Relaxed structures from a DFT study of interstitial H near the interface of SiO2 on the polar faces of GaN

They can include metastable forms and reference structures, such as a clean host or a free molecule. Learned potentials proposed many of the starting structures, and made any amorphous part.

A periodic cell (Ga79H7N75O73Si33, charge +1), relaxed in r2SCAN:
267
Lattice="11.4786 0 0 -0.4415 11.4701 0 0.483 -0.349 25.1699" pbc="T T T"
N 2.275 8.861 0.395
N 8.482 7.197 0.484
N 4.601 11.171 0.57
N 9.379 4.193 0.695
N 6.269 4.859 0.714
N 3.196 5.726 0.686
N 0.122 6.488 0.701
N 5.411 8.012 0.746
N 1.889 0.474 0.836
N 1.002 3.476 0.843
N 10.701 9.574 0.821
N 7.73 10.398 0.807
N 10.315 1.201 0.894
N 7.203 1.931 0.89
N 4.108 2.744 0.96
Ga 4.013 9.425 1.086
Ga 1.876 7.072 1.248
Ga 7.29 8.584 1.222
Ga 3.71 0.911 1.347
Ga 8.019 5.437 1.262
Ga 4.976 6.11 1.29
Ga 10.27 7.741 1.251
Ga 1.016 10.108 1.31
Ga 6.76 0.128 1.383
Ga 8.981 2.442 1.433
Ga 2.746 3.997 1.437
Ga 11.12 4.75 1.355
Ga 0.56 1.712 1.496
Ga 5.883 3.179 1.521
Ga 9.458 10.911 1.49
N 4.037 9.376 3.127
N 1.898 7.057 3.238
N 10.243 7.782 3.242
Ga 5.388 8.076 3.201
N 7.214 8.556 3.21
N 6.746 0.125 3.34
N 3.673 0.904 3.328
N 11.141 4.732 3.314
N 8.049 5.506 3.253
N 4.971 6.238 3.26
N 1.013 10.079 3.274
N 0.578 1.684 3.416
N 8.947 2.445 3.386
N 5.864 3.204 3.436
N 2.761 3.991 3.369
N 9.407 10.851 3.413
Ga 0.114 6.528 3.907
Ga 8.501 7.263 3.94
Ga 2.331 8.822 3.926
Ga 10.734 9.548 3.95
Ga 1.906 0.386 3.969
Ga 10.284 1.178 4.029
Ga 7.189 1.91 4.015
Ga 4.078 2.691 4.009
Ga 0.992 3.481 4.001
Ga 9.372 4.246 3.967
Ga 6.317 5.005 3.99
Ga 3.202 5.781 3.957
Ga 7.628 10.328 3.979
Ga 4.539 11.1 3.96
H 5.484 7.96 5.172
N 1.893 0.379 5.921
N 7.172 1.908 5.948
N 0.992 3.462 5.93
N 9.365 4.248 5.916
N 6.297 5.003 5.935
N 3.235 5.763 5.901
N 0.131 6.522 5.877
N 8.5 7.28 5.903
N 2.357 8.828 5.888
N 10.745 9.556 5.902
N 7.631 10.313 5.931
N 4.543 11.08 5.921
N 10.283 1.164 5.971
N 4.075 2.693 5.956
N 5.436 8.031 6.18
Ga 8.937 2.452 6.55
Ga 11.144 4.731 6.542
Ga 1.908 7.037 6.521
Ga 10.277 7.788 6.547
Ga 6.753 0.123 6.587
Ga 3.647 0.895 6.569
Ga 0.592 1.671 6.577
Ga 5.858 3.205 6.571
Ga 2.741 3.987 6.57
Ga 8.051 5.508 6.611
Ga 4.071 9.346 6.64
Ga 1.01 10.081 6.587
Ga 9.418 10.823 6.559
Ga 4.965 6.196 6.672
Ga 7.256 8.561 6.664
N 1.933 7.04 8.445
N 6.763 0.127 8.54
N 3.645 0.894 8.516
N 0.607 1.661 8.529
N 8.92 2.447 8.473
N 5.845 3.221 8.514
N 2.716 4.005 8.508
N 11.14 4.71 8.482
N 10.262 7.791 8.498
N 9.433 10.804 8.505
N 8.029 5.504 8.571
N 4.984 6.25 8.602
N 7.211 8.554 8.597
N 4.121 9.315 8.588
N 1.016 10.084 8.562
Ga 10.269 1.168 9.033
Ga 0.16 6.515 9.017
Ga 4.048 2.722 9.084
Ga 9.373 4.213 9.146
Ga 1.907 0.391 9.247
Ga 7.165 1.94 9.152
Ga 0.973 3.451 9.204
Ga 3.2 5.76 9.223
Ga 8.523 7.27 9.241
Ga 2.328 8.787 9.18
Ga 10.745 9.536 9.227
Ga 7.68 10.345 9.211
Ga 4.545 11.132 9.166
Ga 6.27 4.965 9.285
Ga 5.46 8.02 9.251
N 10.232 1.177 10.906
N 0.226 6.516 10.879
N 3.986 2.755 10.964
N 7.125 1.95 11.096
N 9.355 4.199 11.081
N 3.217 5.757 11.138
N 2.372 8.791 11.12
N 7.742 10.364 11.149
N 4.535 11.147 11.139
N 0.897 3.422 11.222
N 8.512 7.26 11.207
N 1.929 0.403 11.296
N 6.217 4.946 11.283
N 5.482 8.047 11.258
N 10.79 9.48 11.263
Ga 4.125 9.338 11.524
Ga 11.105 4.837 11.62
Ga 6.801 0.158 11.735
Ga 0.43 1.566 11.73
Ga 8.922 2.409 11.685
Ga 10.354 7.586 11.702
Ga 9.541 10.904 11.707
Ga 3.747 1.046 11.769
Ga 5.719 3.11 11.754
Ga 2.712 3.987 11.82
Ga 8.019 5.439 11.8
Ga 1.886 6.994 11.821
Ga 7.273 8.611 11.918
Ga 1.093 10.033 11.936
Ga 4.911 6.258 11.989
O 10.63 6.04 13.065
O 10.973 0.335 13.2
O 4.886 2.035 13.219
H 2.718 3.91 13.342
H 1.654 6.934 13.325
O 8.938 1.981 13.445
O 6.649 -0.172 13.47
O 8.189 5.286 13.584
O 7.408 8.925 13.709
O 1.466 9.783 13.679
O 4.806 6.367 13.808
Si 9.83 0.926 14.273
Si 9.612 5.573 14.261
Si 7.082 10.348 14.429
Si 4.969 2.426 14.825
O 8.514 11.108 14.754
O 6.064 3.643 14.867
O 3.162 8.081 14.899
O 3.568 10.646 14.945
O 10.16 4.243 14.967
Si 2.397 9.506 14.95
Si 3.927 6.674 15.132
O 3.517 2.912 15.337
O 2.812 5.486 15.325
O 9.631 6.829 15.281
O 10.582 1.676 15.488
O 0.991 3.487 15.694
O 6.113 10.238 15.737
O 5.448 1.203 15.753
Si 2.499 4.019 15.937
Si 10.902 3.202 15.951
O 7.363 5.864 16.028
Si 4.746 11.083 15.981
Si 6.779 4.332 16.156
O 1.559 9.592 16.314
Si 8.52 6.959 16.437
O 4.773 6.798 16.547
O 8.198 8.539 16.649
O 7.913 3.319 16.695
O 10.511 9.889 16.84
O 5.621 4.452 17.292
O 10.354 3.359 17.484
O 2.641 4.104 17.521
Si 0.498 9.606 17.504
Si 9.034 9.667 17.478
O 4.215 10.808 17.483
O 8.121 10.989 17.672
Si 5.264 5.94 17.857
O 9.112 6.482 17.866
Si 8.818 3.216 18.046
O 0.523 8.172 18.28
O 0.902 10.8 18.543
O 6.595 6.44 18.686
O 8.561 1.832 18.821
Si 2.744 4.869 18.919
O 4.061 5.82 18.926
Si 4.871 -0.173 19.011
Si 8.006 0.327 18.979
O 9.393 9.213 19.002
O 6.415 0.275 19.129
O 8.351 4.373 19.093
Si 8.128 5.98 19.055
O 1.45 5.804 19.185
O 3.984 1.162 19.28
Si 0.989 7.306 19.569
O 2.887 3.666 19.968
O 4.029 10.05 19.999
Si 1.19 -0.135 20.07
O 2.267 8.048 20.224
O 1.64 1.405 20.297
Si 3.117 2.107 20.281
O 8.144 11.09 20.329
Si 9.428 10.118 20.354
O 8.588 6.635 20.452
O 10.694 11.109 20.508
O 11.23 7.155 20.629
Si 2.869 9.376 20.921
O 1.684 10.466 21.059
Si 9.768 7.38 21.269
O 9.458 8.96 21.474
O 3.958 2.209 21.66
O 5.338 0.037 22.303
O 3.241 8.92 22.453
Si 4.828 1.478 22.78
O 9.676 6.756 22.796
O 4.924 4.448 23.509
O 11.069 4.584 23.537
O 2.323 5.066 23.51
O 1.084 7.665 23.49
O 5.711 8.982 23.504
O 6.061 2.216 23.552
O 9.764 2.227 23.62
O 8.372 4.432 23.617
O 7.82 -0.238 23.738
O 1.126 1.22 23.73
O 6.979 6.571 23.666
Si 2.255 8.719 23.738
Ga 5.628 10.748 23.748
O 4.3 6.896 23.807
O 8.327 8.63 23.845
O 9.943 10.651 23.801
O 3.705 1.042 23.939
Ga 6.619 3.973 23.929
Ga 0.755 5.909 23.896
Si 8.548 7.037 23.911
O 1.626 10.22 23.85
Si 9.794 3.769 24.035
Ga 10.863 0.901 24.083
Si 3.771 5.37 24.055
Si 5.742 7.553 24.107
Si 2.312 0.295 24.241
Si 8.47 10.183 24.2
H 7.66 1.553 25.033
H 1.493 3.068 24.989
H 11.129 9.345 24.973
H 4.663 2.417 25.113

A periodic cell (Ga79H7N75O73Si33, charge +1), relaxed in r2SCAN:
267
Lattice="11.4786 0 0 -0.4415 11.4701 0 0.483 -0.349 25.1699" pbc="T T T"
N 2.275 8.854 0.413
N 8.442 7.203 0.506
N 4.58 11.126 0.585
N 9.363 4.185 0.696
N 6.24 4.874 0.729
N 3.196 5.734 0.691
N 0.099 6.485 0.703
N 5.389 8.012 0.676
N 1.872 0.466 0.838
N 0.991 3.472 0.838
N 10.688 9.566 0.824
N 7.704 10.355 0.844
N 10.297 1.19 0.905
N 7.182 1.924 0.897
N 4.095 2.729 0.957
Ga 1.862 7.067 1.238
Ga 10.237 7.737 1.241
Ga 4.039 9.363 1.163
Ga 3.701 0.89 1.33
Ga 11.106 4.743 1.345
Ga 7.999 5.434 1.255
Ga 4.975 6.184 1.322
Ga 7.182 8.548 1.301
Ga 1.007 10.097 1.3
Ga 6.74 0.113 1.375
Ga 8.961 2.434 1.429
Ga 2.743 3.999 1.419
Ga 0.548 1.707 1.488
Ga 5.865 3.185 1.514
Ga 9.437 10.893 1.488
N 1.882 7.05 3.233
N 10.23 7.78 3.244
N 4.039 9.339 3.168
N 6.737 0.115 3.349
N 3.662 0.896 3.321
N 11.131 4.725 3.31
N 8.046 5.501 3.257
N 4.958 6.223 3.267
N 7.147 8.528 3.28
N 0.993 10.081 3.269
N 0.567 1.681 3.413
N 8.935 2.441 3.387
N 5.858 3.19 3.434
N 2.748 3.977 3.357
N 9.393 10.846 3.422
Ga 5.325 8.03 3.757
Ga 3.193 5.766 3.928
Ga 0.107 6.521 3.883
Ga 8.485 7.266 3.92
Ga 2.311 8.824 3.907
Ga 10.724 9.545 3.937
Ga 4.521 11.084 3.94
Ga 1.897 0.383 3.954
Ga 10.274 1.177 4.011
Ga 7.178 1.899 4.005
Ga 4.07 2.683 3.989
Ga 0.985 3.477 3.986
Ga 9.364 4.242 3.957
Ga 6.305 4.996 3.962
Ga 7.616 10.306 3.955
N 5.223 8.052 5.765
H 6.048 8.651 5.76
N 1.891 0.388 5.915
N 7.172 1.906 5.948
N 4.078 2.702 5.945
N 1.002 3.469 5.922
N 9.371 4.245 5.914
N 6.316 5.012 5.919
N 3.244 5.774 5.883
N 0.148 6.505 5.864
N 8.548 7.26 5.908
N 2.296 8.837 5.878
N 10.732 9.561 5.902
N 7.636 10.313 5.941
N 4.537 11.091 5.917
N 10.29 1.182 5.964
Ga 8.934 2.456 6.543
Ga 11.151 4.724 6.534
Ga 1.915 7.036 6.501
Ga 10.349 7.774 6.54
Ga 6.739 0.13 6.589
Ga 3.645 0.908 6.554
Ga 0.603 1.687 6.568
Ga 5.858 3.216 6.553
Ga 2.753 4.002 6.552
Ga 8.062 5.493 6.61
Ga 4.995 6.25 6.572
Ga 4.007 9.358 6.581
Ga 0.994 10.099 6.581
Ga 9.449 10.865 6.553
Ga 7.616 8.622 6.793
N 1.938 7.05 8.429
N 6.769 0.137 8.541
N 3.649 0.904 8.507
N 0.615 1.673 8.524
N 8.926 2.453 8.471
N 5.851 3.235 8.501
N 2.728 4.017 8.493
N 11.148 4.717 8.478
N 5.007 6.287 8.523
N 10.272 7.799 8.497
N 4.131 9.319 8.537
N 9.44 10.814 8.504
N 8.044 5.511 8.57
N 7.241 8.565 8.623
N 1.019 10.096 8.56
Ga 10.282 1.183 9.033
Ga 0.175 6.517 9.015
Ga 7.168 1.956 9.146
Ga 4.056 2.732 9.069
Ga 9.386 4.214 9.145
Ga 4.546 11.137 9.146
Ga 1.915 0.403 9.242
Ga 0.988 3.464 9.196
Ga 3.224 5.777 9.178
Ga 5.457 8.034 9.216
Ga 2.336 8.797 9.158
Ga 10.756 9.544 9.233
Ga 7.691 10.388 9.236
Ga 6.272 4.986 9.252
Ga 8.554 7.251 9.274
N 10.244 1.186 10.906
N 0.235 6.525 10.876
N 3.996 2.764 10.95
N 7.132 1.962 11.092
N 9.368 4.207 11.08
N 3.241 5.773 11.096
N 2.386 8.803 11.1
N 4.543 11.156 11.121
N 0.912 3.435 11.216
N 8.528 7.268 11.22
N 5.497 8.06 11.225
N 7.754 10.38 11.16
N 1.939 0.412 11.294
N 6.225 4.961 11.257
N 10.8 9.487 11.266
Ga 4.138 9.348 11.511
Ga 11.118 4.845 11.621
Ga 6.803 0.174 11.737
Ga 0.445 1.579 11.725
Ga 8.931 2.417 11.683
Ga 5.725 3.125 11.741
Ga 10.372 7.593 11.718
Ga 9.557 10.915 11.717
Ga 3.757 1.057 11.762
Ga 2.731 4.006 11.799
Ga 8.025 5.441 11.795
Ga 1.909 7.001 11.796
Ga 7.279 8.621 11.916
Ga 1.108 10.04 11.932
Ga 4.923 6.272 11.968
O 10.64 6.048 13.068
O 10.976 0.34 13.203
O 4.891 2.043 13.209
H 2.755 3.957 13.322
H 1.692 6.928 13.302
O 8.936 1.981 13.441
O 6.636 -0.177 13.466
O 8.194 5.294 13.577
O 7.402 8.928 13.705
O 1.476 9.772 13.672
O 4.814 6.38 13.786
Si 9.829 0.93 14.274
Si 9.615 5.579 14.262
Si 7.076 10.35 14.428
O 8.508 11.112 14.746
Si 4.97 2.428 14.82
O 6.07 3.641 14.868
O 3.177 8.083 14.896
O 10.156 4.244 14.963
Si 2.398 9.5 14.954
O 3.558 10.649 14.959
Si 3.942 6.675 15.121
O 3.517 2.915 15.329
O 2.828 5.487 15.312
O 9.635 6.833 15.282
O 10.584 1.681 15.484
O 5.446 1.203 15.746
O 0.992 3.499 15.681
O 6.108 10.24 15.735
Si 10.905 3.207 15.948
Si 2.502 4.026 15.932
O 7.381 5.847 16.03
Si 4.743 11.085 15.988
Si 6.787 4.319 16.163
O 1.547 9.568 16.311
Si 8.527 6.952 16.445
O 4.796 6.79 16.532
O 7.915 3.299 16.701
O 8.194 8.53 16.654
O 10.507 9.879 16.852
O 5.627 4.447 17.294
O 10.359 3.362 17.481
O 2.634 4.118 17.515
Si 0.497 9.596 17.512
Si 9.029 9.657 17.49
O 4.223 10.813 17.492
O 8.117 10.981 17.678
Si 5.276 5.939 17.853
O 9.125 6.478 17.871
Si 8.825 3.208 18.051
O 0.52 8.169 18.299
O 0.911 10.797 18.537
O 6.608 6.436 18.681
O 8.578 1.824 18.828
Si 2.752 4.874 18.92
O 4.067 5.829 18.913
Si 4.877 -0.172 19.024
Si 8.012 0.321 18.99
O 9.383 9.2 19.012
O 6.421 0.279 19.138
O 8.357 4.368 19.092
Si 8.139 5.977 19.062
O 1.46 5.807 19.201
O 3.99 1.163 19.285
Si 0.99 7.304 19.591
O 2.909 3.667 19.961
O 4.031 10.05 20.005
Si 1.193 -0.129 20.063
O 2.263 8.057 20.242
O 1.635 1.414 20.278
Si 3.118 2.107 20.285
O 8.147 11.082 20.338
Si 9.432 10.108 20.362
O 8.597 6.627 20.46
O 10.696 11.104 20.494
O 11.233 7.139 20.649
Si 2.87 9.387 20.934
O 1.69 10.485 21.06
Si 9.771 7.37 21.293
O 9.475 8.954 21.482
O 3.942 2.197 21.673
O 5.345 0.039 22.309
O 3.236 8.942 22.467
Si 4.821 1.471 22.793
O 9.667 6.752 22.82
O 5.725 8.958 23.4
O 4.91 4.459 23.495
O 11.056 4.57 23.538
O 2.31 5.042 23.532
O 1.099 7.645 23.489
O 6.037 2.224 23.574
O 9.751 2.215 23.623
O 8.356 4.416 23.622
O 6.966 6.554 23.642
O 1.106 1.198 23.729
O 7.785 -0.25 23.8
O 4.269 6.902 23.78
O 8.308 8.626 23.835
Si 2.261 8.705 23.756
O 9.909 10.64 23.831
Ga 5.598 10.702 23.751
O 3.692 1.014 23.942
Ga 6.597 3.99 23.942
Ga 0.743 5.895 23.898
Si 8.522 7.038 23.926
O 1.602 10.198 23.866
Si 9.778 3.758 24.036
Ga 10.843 0.886 24.091
Si 3.76 5.375 24.059
Si 5.726 7.552 24.065
Si 2.294 0.276 24.242
Si 8.438 10.161 24.236
H 7.637 1.542 25.04
H 1.481 3.066 24.984
H 11.111 9.341 24.977
H 4.665 2.406 25.111

A periodic cell (Ga79H7N75O73Si33, net moment 1 μB), relaxed in r2SCAN:
267
Lattice="11.4786 0 0 -0.4415 11.4701 0 0.483 -0.349 25.1699" pbc="T T T"
N 2.274 8.861 0.378
N 8.482 7.196 0.473
N 4.604 11.165 0.551
N 9.381 4.192 0.681
N 6.268 4.861 0.7
N 3.2 5.728 0.669
N 0.122 6.488 0.691
N 5.413 8.017 0.706
N 1.889 0.473 0.828
N 1.004 3.477 0.836
N 10.703 9.575 0.813
N 7.731 10.398 0.795
N 10.317 1.201 0.888
N 7.203 1.932 0.88
N 4.109 2.74 0.951
Ga 4.019 9.415 1.083
Ga 1.879 7.071 1.242
Ga 10.268 7.742 1.248
Ga 7.277 8.582 1.22
Ga 3.715 0.904 1.342
Ga 8.02 5.438 1.257
Ga 4.981 6.129 1.278
Ga 1.019 10.106 1.31
Ga 6.759 0.127 1.375
Ga 8.981 2.442 1.429
Ga 2.751 4 1.43
Ga 11.121 4.75 1.351
Ga 0.563 1.713 1.495
Ga 5.883 3.183 1.516
Ga 9.457 10.908 1.488
N 4.035 9.378 3.11
N 8.052 5.505 3.245
N 4.974 6.233 3.243
N 1.899 7.056 3.228
N 10.246 7.781 3.235
N 7.22 8.556 3.198
N 6.747 0.125 3.332
N 3.676 0.903 3.32
N 11.143 4.732 3.308
Ga 5.388 8.077 3.275
N 1.014 10.08 3.27
N 0.58 1.685 3.412
N 8.949 2.446 3.379
N 5.867 3.203 3.428
N 2.764 3.991 3.361
N 9.408 10.852 3.408
Ga 0.118 6.529 3.905
Ga 8.503 7.264 3.935
Ga 2.335 8.821 3.922
Ga 10.735 9.547 3.948
Ga 1.909 0.385 3.967
Ga 10.286 1.177 4.027
Ga 7.191 1.909 4.012
Ga 4.081 2.691 4.005
Ga 0.995 3.482 3.998
Ga 9.374 4.246 3.965
Ga 6.318 5.006 3.986
Ga 3.206 5.782 3.951
Ga 7.629 10.326 3.976
Ga 4.54 11.096 3.956
H 5.483 7.988 5.194
N 1.896 0.381 5.918
N 7.175 1.908 5.945
N 0.996 3.463 5.927
N 9.368 4.247 5.914
N 6.301 5.003 5.932
N 3.239 5.763 5.897
N 0.135 6.522 5.875
N 8.503 7.281 5.9
N 2.361 8.828 5.884
N 10.747 9.557 5.9
N 7.634 10.313 5.93
N 4.546 11.08 5.918
N 10.286 1.165 5.968
N 4.079 2.693 5.952
N 5.44 8.033 6.209
Ga 11.148 4.733 6.543
Ga 1.912 7.038 6.521
Ga 10.281 7.787 6.548
Ga 6.755 0.123 6.587
Ga 3.651 0.895 6.568
Ga 0.594 1.672 6.576
Ga 8.94 2.452 6.551
Ga 5.862 3.206 6.571
Ga 2.746 3.989 6.569
Ga 8.055 5.51 6.611
Ga 4.072 9.348 6.647
Ga 1.014 10.08 6.584
Ga 9.42 10.825 6.56
Ga 4.968 6.196 6.675
Ga 7.263 8.563 6.671
N 1.937 7.04 8.447
N 6.766 0.128 8.54
N 3.647 0.895 8.517
N 0.608 1.663 8.529
N 8.924 2.447 8.476
N 5.849 3.222 8.517
N 2.721 4.005 8.507
N 11.143 4.712 8.483
N 10.264 7.791 8.501
N 9.435 10.808 8.507
N 8.033 5.505 8.574
N 4.987 6.25 8.608
N 7.217 8.555 8.606
N 4.122 9.317 8.595
N 1.02 10.083 8.558
Ga 10.274 1.169 9.039
Ga 0.163 6.517 9.02
Ga 4.052 2.721 9.086
Ga 9.376 4.213 9.148
Ga 1.908 0.389 9.245
Ga 7.168 1.939 9.153
Ga 0.978 3.453 9.201
Ga 3.204 5.76 9.223
Ga 8.526 7.27 9.247
Ga 2.332 8.789 9.184
Ga 10.75 9.539 9.226
Ga 7.683 10.347 9.215
Ga 4.547 11.132 9.171
Ga 6.274 4.967 9.288
Ga 5.462 8.023 9.257
N 10.238 1.178 10.917
N 0.226 6.516 10.886
N 3.99 2.752 10.969
N 7.131 1.949 11.101
N 9.359 4.198 11.086
N 3.223 5.756 11.14
N 2.376 8.789 11.124
N 4.539 11.148 11.142
N 0.905 3.426 11.219
N 8.518 7.258 11.219
N 7.745 10.365 11.155
N 1.929 0.4 11.3
N 6.221 4.945 11.292
N 5.486 8.046 11.267
N 10.793 9.481 11.263
Ga 11.11 4.834 11.622
Ga 4.127 9.34 11.562
Ga 6.801 0.157 11.733
Ga 0.44 1.572 11.731
Ga 8.927 2.408 11.692
Ga 10.359 7.593 11.705
Ga 9.544 10.901 11.714
Ga 3.745 1.04 11.772
Ga 5.724 3.109 11.754
Ga 2.718 3.987 11.819
Ga 8.023 5.437 11.803
Ga 1.891 6.993 11.821
Ga 7.275 8.611 11.92
Ga 1.096 10.03 11.932
Ga 4.915 6.262 11.989
O 10.648 6.019 13.083
O 10.951 0.31 13.22
O 4.894 2.043 13.228
H 2.72 3.92 13.343
H 1.671 6.923 13.327
O 6.651 -0.158 13.477
O 8.939 1.987 13.459
O 8.195 5.28 13.591
O 7.407 8.934 13.715
O 1.454 9.763 13.682
O 4.795 6.373 13.816
Si 9.82 0.921 14.284
Si 9.617 5.567 14.268
Si 7.074 10.354 14.433
Si 4.969 2.426 14.828
O 8.493 11.12 14.793
O 6.064 3.642 14.888
O 3.154 8.081 14.941
O 10.147 4.25 15.011
Si 2.385 9.505 14.953
O 3.552 10.649 14.951
Si 3.922 6.672 15.142
O 3.517 2.909 15.345
O 2.807 5.484 15.342
O 9.625 6.833 15.282
O 10.58 1.672 15.499
O 0.987 3.484 15.715
O 6.096 10.231 15.737
O 5.442 1.202 15.761
Si 2.498 4.014 15.943
Si 10.898 3.194 15.968
O 7.363 5.855 16.042
Si 4.736 11.082 15.98
Si 6.782 4.323 16.174
O 1.54 9.608 16.315
Si 8.518 6.955 16.439
O 4.774 6.784 16.559
O 7.914 3.309 16.716
O 8.184 8.532 16.66
O 10.49 9.896 16.845
O 5.63 4.443 17.317
O 10.357 3.339 17.508
O 2.653 4.095 17.529
Si 0.481 9.618 17.502
Si 9.013 9.668 17.482
O 4.209 10.811 17.486
O 8.094 10.986 17.685
Si 5.267 5.933 17.869
O 9.115 6.478 17.868
Si 8.82 3.208 18.065
O 0.512 8.186 18.282
O 0.883 10.816 18.537
O 6.597 6.438 18.697
O 8.556 1.827 18.846
Si 2.742 4.869 18.922
O 4.065 5.813 18.94
Si 4.854 -0.162 19.011
Si 7.988 0.324 18.995
O 9.378 9.214 19.005
O 6.397 0.29 19.142
O 8.357 4.372 19.106
Si 8.132 5.979 19.06
O 1.449 5.812 19.164
O 3.963 1.174 19.266
Si 0.987 7.31 19.561
O 2.864 3.671 19.98
O 4.007 10.064 19.997
Si 1.172 -0.129 20.068
O 2.269 8.046 20.213
O 1.63 1.405 20.306
Si 3.105 2.111 20.284
O 8.12 11.076 20.34
Si 9.417 10.118 20.357
O 8.593 6.64 20.452
O 10.67 11.127 20.494
O 11.233 7.148 20.622
Si 2.855 9.379 20.919
O 1.653 10.453 21.05
Si 9.776 7.378 21.272
O 9.476 8.961 21.472
O 3.96 2.206 21.652
O 5.342 0.037 22.292
O 3.233 8.927 22.446
Si 4.831 1.474 22.775
O 9.683 6.754 22.793
O 5.725 8.975 23.444
O 6.062 2.217 23.541
O 4.926 4.452 23.485
O 11.07 4.583 23.521
O 2.326 5.07 23.493
O 1.082 7.664 23.472
O 9.773 2.227 23.602
O 8.373 4.422 23.596
O 6.986 6.571 23.642
O 7.822 -0.242 23.721
O 1.128 1.22 23.718
Si 2.249 8.719 23.737
Ga 5.63 10.735 23.737
O 4.302 6.898 23.78
O 8.337 8.632 23.829
O 1.619 10.222 23.839
O 9.944 10.656 23.787
O 3.704 1.037 23.926
Ga 6.619 3.976 23.924
Ga 0.756 5.907 23.893
Si 8.551 7.039 23.906
Si 9.796 3.768 24.024
Si 3.774 5.374 24.04
Ga 10.865 0.902 24.083
Si 5.747 7.556 24.079
Si 2.311 0.294 24.237
Si 8.473 10.184 24.193
H 7.659 1.555 25.024
H 1.495 3.067 24.982
H 11.131 9.347 24.966
H 4.666 2.413 25.105
